Relaxed structures from a DFT study of Hf on Mo's site in free-standing monolayer 2H-MoS2

They can include metastable forms and reference structures, such as a clean host or a free molecule. Learned potentials proposed many of the starting structures, and made any amorphous part.

A slab (HfMo80S162, charge -2), relaxed in r2SCAN+rVV10:
243
Lattice="28.5506 0 0 -14.2753 24.7256 0 0 0 19" pbc="T T F"
S 12.689 1.829 7.95
S 15.859 1.83 7.947
S 19.03 1.829 7.944
S 22.203 1.829 7.943
S 0.001 1.925 7.912
S -1.591 4.617 7.944
S 1.593 4.615 7.949
S 14.274 4.578 7.949
S 17.447 4.578 7.947
S 20.621 4.579 7.946
S 23.795 4.586 7.947
S -3.172 7.347 7.946
S 12.688 7.325 7.95
S 15.861 7.326 7.948
S 19.035 7.327 7.947
S 22.208 7.331 7.947
S 0.001 7.35 7.949
S -4.757 10.083 7.947
S -1.586 10.088 7.948
S 1.586 10.087 7.949
S 4.758 10.081 7.95
S 7.929 10.074 7.95
S 11.102 10.073 7.949
S 14.275 10.074 7.948
S 17.449 10.074 7.948
S 20.622 10.076 7.947
S -6.341 12.823 7.948
S -3.17 12.827 7.948
S 0 12.828 7.948
S 3.17 12.825 7.947
S 6.341 12.821 7.947
S 9.514 12.82 7.947
S 12.688 12.821 7.947
S 15.863 12.822 7.947
S 19.037 12.821 7.947
S -7.922 15.564 7.947
S -4.752 15.567 7.948
S -1.584 15.569 7.947
S 1.583 15.568 7.946
S 4.752 15.566 7.944
S 7.922 15.563 7.943
S 11.099 15.566 7.944
S 14.276 15.569 7.946
S 17.453 15.568 7.947
S -9.499 18.305 7.945
S -6.331 18.309 7.947
S -3.166 18.312 7.948
S -0.001 18.312 7.946
S 3.164 18.311 7.943
S 6.331 18.307 7.941
S 9.5 18.303 7.94
S 12.684 18.314 7.945
S 15.868 18.315 7.947
S -11.073 21.04 7.944
S 7.91 21.05 7.938
S 11.075 21.039 7.937
S -7.909 21.051 7.947
S -4.746 21.055 7.948
S -1.583 21.058 7.947
S 1.581 21.058 7.944
S 4.745 21.055 7.941
S -12.606 23.765 7.912
S -9.48 23.797 7.946
S -6.327 23.801 7.949
S -3.166 23.805 7.95
S -0.001 23.806 7.947
S 3.163 23.805 7.943
S 6.326 23.8 7.938
S 9.483 23.797 7.936
S 12.61 23.764 7.908
S 3.173 1.832 7.961
S 6.349 1.828 7.954
S 9.519 1.828 7.952
S 25.38 1.834 7.954
S 4.756 4.584 7.956
S 7.929 4.578 7.954
S 11.101 4.577 7.952
S 3.173 7.346 7.951
S 6.342 7.329 7.953
S 9.515 7.325 7.952
S 14.276 21.063 7.953
Hf 0 0 9.5
Mo 4.762 2.749 9.508
Mo 7.935 2.745 9.508
Mo 11.105 2.745 9.506
Mo 14.275 2.745 9.504
Mo 17.446 2.745 9.501
Mo 20.616 2.745 9.498
Mo -1.602 2.8 9.501
Mo 1.602 2.798 9.505
Mo 23.788 2.75 9.498
Mo -3.174 5.523 9.502
Mo 0 5.527 9.506
Mo 3.174 5.522 9.508
Mo 6.344 5.499 9.509
Mo 9.517 5.494 9.507
Mo 12.689 5.494 9.505
Mo 15.862 5.494 9.503
Mo 19.034 5.494 9.501
Mo 22.206 5.499 9.5
Mo 7.93 8.245 9.506
Mo 11.102 8.242 9.505
Mo 14.275 8.242 9.504
Mo 17.449 8.242 9.502
Mo 20.621 8.245 9.502
Mo -4.76 8.254 9.503
Mo -1.587 8.263 9.505
Mo 1.587 8.263 9.507
Mo 4.759 8.255 9.508
Mo -6.343 10.994 9.503
Mo -3.172 11 9.504
Mo 0 11.002 9.505
Mo 3.172 11 9.505
Mo 6.343 10.994 9.505
Mo 9.515 10.99 9.504
Mo 12.689 10.99 9.503
Mo 15.862 10.99 9.502
Mo 19.036 10.99 9.503
Mo -7.926 13.735 9.503
Mo -4.755 13.738 9.504
Mo -1.585 13.741 9.504
Mo 1.585 13.741 9.504
Mo 4.755 13.739 9.503
Mo 7.926 13.735 9.501
Mo 11.1 13.736 9.501
Mo 14.275 13.737 9.501
Mo 17.451 13.736 9.502
Mo -9.505 16.478 9.503
Mo -6.335 16.479 9.504
Mo -3.167 16.482 9.504
Mo 0 16.484 9.503
Mo 3.167 16.482 9.501
Mo 6.335 16.479 9.499
Mo 9.506 16.477 9.498
Mo 12.685 16.482 9.499
Mo 15.865 16.482 9.5
Mo -11.08 19.216 9.501
Mo -7.913 19.22 9.504
Mo -4.747 19.225 9.505
Mo -1.582 19.227 9.504
Mo 1.582 19.227 9.501
Mo 4.747 19.225 9.498
Mo 7.913 19.22 9.497
Mo 11.08 19.215 9.497
Mo 14.275 19.227 9.499
Mo -12.654 21.938 9.5
Mo 12.653 21.938 9.497
Mo -9.489 21.962 9.504
Mo -6.326 21.968 9.505
Mo -3.164 21.973 9.505
Mo 0 21.974 9.503
Mo 3.164 21.973 9.499
Mo 6.326 21.968 9.496
Mo 9.489 21.963 9.495
Mo -11.049 24.714 9.505
Mo -7.905 24.713 9.506
Mo -4.747 24.72 9.506
Mo -1.583 24.722 9.505
Mo 1.583 24.722 9.501
Mo 4.747 24.72 9.498
Mo 7.906 24.714 9.495
Mo 11.05 24.714 9.496
S 22.203 1.826 11.049
S 25.377 1.83 11.042
S 14.273 21.063 11.044
S 3.171 1.83 11.051
S 6.348 1.826 11.06
S 9.52 1.828 11.062
S 12.691 1.829 11.06
S 15.862 1.829 11.057
S 19.032 1.827 11.054
S -0.002 1.922 11.092
S -1.594 4.615 11.062
S 1.591 4.614 11.065
S 4.756 4.583 11.062
S 7.93 4.578 11.062
S 11.103 4.578 11.061
S 14.277 4.577 11.059
S 17.449 4.577 11.056
S 20.622 4.577 11.054
S 23.793 4.583 11.053
S -3.174 7.346 11.061
S -0.001 7.35 11.063
S 3.172 7.346 11.065
S 6.343 7.331 11.063
S 9.516 7.327 11.061
S 12.689 7.326 11.059
S 15.863 7.326 11.058
S 19.036 7.326 11.056
S 22.207 7.329 11.057
S -4.758 10.082 11.06
S -1.587 10.088 11.061
S 1.586 10.089 11.063
S 4.758 10.083 11.062
S 7.93 10.077 11.06
S 11.102 10.075 11.059
S 14.276 10.075 11.058
S 17.449 10.074 11.057
S 20.621 10.075 11.058
S -6.342 12.822 11.06
S -3.17 12.826 11.061
S 0 12.829 11.061
S 3.171 12.828 11.061
S 6.342 12.824 11.059
S 9.515 12.823 11.057
S 12.688 12.823 11.056
S 15.862 12.823 11.056
S 19.036 12.821 11.058
S -7.923 15.564 11.06
S -4.752 15.567 11.061
S -1.584 15.569 11.061
S 1.585 15.57 11.06
S 4.753 15.568 11.058
S 7.923 15.566 11.056
S 11.099 15.569 11.054
S 14.275 15.571 11.054
S 17.451 15.568 11.056
S -9.501 18.305 11.06
S -6.331 18.308 11.062
S -3.165 18.311 11.061
S 0.001 18.313 11.06
S 3.167 18.312 11.057
S 6.333 18.309 11.055
S 9.5 18.306 11.055
S 12.682 18.315 11.051
S 15.866 18.315 11.053
S -11.076 21.039 11.06
S 11.073 21.04 11.054
S -7.911 21.05 11.062
S -4.746 21.055 11.062
S -1.581 21.058 11.061
S 1.584 21.058 11.058
S 4.747 21.055 11.055
S 7.911 21.051 11.053
S -12.61 23.762 11.091
S -9.482 23.796 11.064
S -6.326 23.8 11.063
S -3.164 23.804 11.062
S 0.002 23.806 11.059
S 3.167 23.805 11.056
S 6.328 23.8 11.053
S 9.482 23.797 11.053
S 12.607 23.763 11.087
